Relaxed structures: In0.125Ga0.875As0.1875Sb0.8125/In0.25Al0.5625Ga0.1875As0.25Sb0.75 on GaSb(001)

Each layer is strained to the substrate's lattice, and an alloy is one quasirandom cell.

A superlattice of the two layers (Al14As10Ga24In10Sb38), relaxed in r2SCAN:
96
Lattice="8.6394 0 0 0 8.6394 0 0 0 36.553" pbc="T T T"
In 8.582 0.043 0.695
Ga 8.616 4.275 0.752
Ga 4.389 0.066 0.851
Ga 4.356 4.272 0.877
Sb 2.197 0.115 2.308
Sb 2.117 4.222 2.284
Sb 6.537 4.308 2.391
Sb 6.461 0.012 2.474
Ga 2.054 2.173 3.927
In 2.075 6.484 3.901
Ga 6.587 2.18 3.959
Ga 6.567 6.46 3.954
As 0.006 2.162 5.369
Sb 4.314 2.174 5.353
As 8.559 6.485 5.422
Sb 4.396 6.477 5.465
Ga 8.623 0.011 6.744
Ga 8.627 4.316 6.737
Ga 4.33 0.05 6.911
Ga 4.327 4.281 6.901
Sb 2.114 0.02 8.344
Sb 2.129 4.308 8.319
Sb 6.509 4.292 8.341
Sb 6.523 0.034 8.367
Ga 2.164 6.468 9.822
Ga 6.477 6.47 9.828
Ga 2.067 2.181 9.894
Ga 6.578 2.178 9.909
As 8.637 2.244 11.279
Sb 0.005 6.394 11.3
Sb 4.33 2.152 11.367
Sb 4.316 6.481 11.386
In 0.003 0.101 12.797
Ga 8.628 4.209 12.769
Ga 4.328 0.011 12.935
Ga 4.337 4.3 12.908
Sb 2.111 4.218 14.33
Sb 6.534 4.3 14.393
Sb 2.2 0.08 14.479
Sb 6.453 8.634 14.492
Ga 2.068 2.203 16.011
Ga 6.554 2.174 15.96
In 2.05 6.415 16.032
Ga 6.578 6.443 15.971
Sb 4.336 2.193 17.43
As 8.603 2.17 17.38
Sb 4.434 6.429 17.523
As 8.506 6.439 17.518
Al 8.594 0.022 18.714
Ga 8.528 4.261 18.829
Al 4.342 0.022 18.94
Al 4.458 4.274 19.046
Sb 2.077 0.058 20.315
Sb 2.105 4.252 20.313
Sb 6.548 0.093 20.391
As 6.547 4.207 20.377
Al 2.099 2.167 21.915
Al 6.54 2.27 21.913
In 6.56 6.371 21.909
In 2.071 6.466 21.985
Sb 4.31 2.138 23.369
Sb 0.012 2.214 23.548
Sb 4.335 6.508 23.562
Sb 8.615 6.422 23.791
Al 4.304 0.056 25
Ga 0.004 0.073 25.092
In 4.295 4.264 25.19
Ga 0.017 4.233 25.282
Sb 6.453 0.13 26.535
Sb 2.174 0.029 26.62
As 6.545 4.191 26.617
As 2.091 4.279 26.703
Al 2.139 6.363 28.05
In 6.501 6.41 28.029
Al 2.242 2.265 28.137
Al 6.399 2.256 28.116
As 4.334 2.223 29.519
Sb 8.629 2.19 29.585
Sb 4.244 6.45 29.644
Sb 0.073 6.437 29.713
Al 4.308 0.162 30.944
Al 0.02 0.041 31.127
Al 4.405 4.186 31.057
Ga 8.572 4.261 31.216
Sb 6.427 0.093 32.545
As 6.425 4.215 32.512
Sb 2.219 0.134 32.599
Sb 2.221 4.204 32.587
Al 6.436 2.285 34.057
In 6.395 6.366 34.069
In 2.247 6.475 34.179
Al 2.21 2.185 34.265
Sb 8.581 2.274 35.607
Sb 8.611 6.371 35.738
Sb 4.393 2.188 35.79
Sb 4.358 6.475 35.979
